Relaxed surfaces of AlPO4 (C2221)

Miller indices refer to the conventional cell with roughly a = 7.1 Å, b = 7.1 Å, c = 7.0 Å. A slab's termination, or an adsorbate's site, needn't be the most stable one. Unless it was free, the lattice is the bulk crystal's, which may come from another functional.

A (101) slab (10 Al, 40 O and 10 P atoms), relaxed in r2SCAN with the first 20 atoms held:
60
Lattice="7.0896 0 0 0 9.9615 0 0 0 26.2579" pbc="T T F"
O 3.924 2.285 11.164
O 4.726 9.882 11.254
O 2.363 0.47 11.812
O 3.166 6.591 11.828
O 6.711 8.029 11.94
O 5.908 4.188 11.955
O 1.182 4.738 12.514
O 0.379 2.374 12.604
P 0 3.833 12.855
Al 1.395 1.064 13.129
Al 2.15 6.045 13.129
P 0 8.256 13.403
O 1.182 7.351 13.744
O 0.379 9.716 13.654
O 6.711 4.06 14.318
O 5.908 7.901 14.302
O 2.363 1.658 14.445
O 3.166 5.499 14.43
O 4.726 2.207 15.004
O 3.924 9.805 15.094
O 5.669 8.912 7.288
O 1.147 9.363 7.46
O 0.528 4.382 7.624
P 6.947 8.612 7.913
O 0.138 7.12 8.165
Al 1.089 5.783 8.701
Al 1.397 0.451 8.839
O 1.013 2.136 8.761
P 0.286 3.477 8.857
O 5.918 3.144 9.216
O 2.454 6.662 9.377
O 3.029 0.507 9.492
O 7.011 9.306 9.478
O 0.853 4.456 9.922
O 4.015 4.944 10.13
O 4.757 7.339 10.059
P 3.598 6.388 10.365
Al 4.963 3.596 10.617
Al 5.767 8.641 10.624
P 3.54 0.819 10.908
P 3.54 1.309 15.35
Al 5.767 3.448 15.634
Al 4.963 8.494 15.641
P 3.598 5.702 15.893
O 4.015 7.146 16.128
O 4.757 4.75 16.199
O 0.853 7.633 16.336
O 3.029 1.621 16.766
O 7.011 2.784 16.78
O 2.454 5.427 16.88
O 5.918 8.945 17.042
Al 1.397 1.677 17.419
P 0.286 8.612 17.401
O 1.013 9.953 17.497
Al 1.089 6.307 17.557
O 0.138 4.97 18.093
P 6.947 3.477 18.345
O 0.528 7.708 18.634
O 1.147 2.726 18.798
O 5.669 3.177 18.97

A (011) slab (10 Al, 40 O and 10 P atoms), relaxed in r2SCAN with the first 20 atoms held:
60
Lattice="7.1006 0 0 0 9.9537 0 0 0 26.1171" pbc="T T F"
O 0.5 6.167 11.121
O 1.302 3.42 11.161
O 3.05 1.74 11.679
O 2.248 7.857 11.693
O 5.799 4.185 11.936
O 6.6 0.348 11.95
O 4.051 5.875 12.508
O 4.852 8.622 12.468
Al 3.55 7.516 12.793
P 4.934 4.759 13.059
P 5.716 9.735 13.059
Al 3.55 2.001 13.324
O 4.852 0.895 13.649
O 4.051 3.642 13.609
O 5.799 5.333 14.181
O 6.6 9.169 14.167
O 2.248 1.66 14.424
O 3.05 7.777 14.438
O 0.5 3.35 14.997
O 1.302 6.097 14.956
O 6.468 5.35 6.915
O 6.269 9.184 7.216
O 4.034 0.605 7.452
O 5.126 3.264 7.574
P 5.774 4.624 7.966
P 5.112 9.592 7.994
Al 4.357 2.021 8.435
O 4.553 5.443 8.598
Al 3.73 6.875 8.74
O 4.347 8.439 8.718
O 6.624 4.242 9.216
O 5.563 0.651 9.26
O 3.103 2.706 9.442
O 2.173 6.818 9.417
O 1.24 1.201 10
O 0.394 8.442 10.103
Al 6.99 0.157 10.265
P 2.149 2.284 10.569
P 1.318 7.335 10.591
Al 7.099 4.527 10.818
Al 7.099 4.99 15.299
P 1.318 2.182 15.526
P 2.149 7.233 15.548
Al 6.99 9.36 15.853
O 0.394 1.075 16.014
O 1.24 8.317 16.117
O 2.173 2.699 16.7
O 3.103 6.811 16.675
O 6.624 5.275 16.901
O 5.563 8.866 16.857
O 4.347 1.078 17.4
Al 3.73 2.642 17.377
O 4.553 4.075 17.519
Al 4.357 7.497 17.682
P 5.112 9.879 18.123
P 5.774 4.893 18.152
O 5.126 6.253 18.543
O 4.034 8.912 18.665
O 6.269 0.333 18.901
O 6.468 4.167 19.202
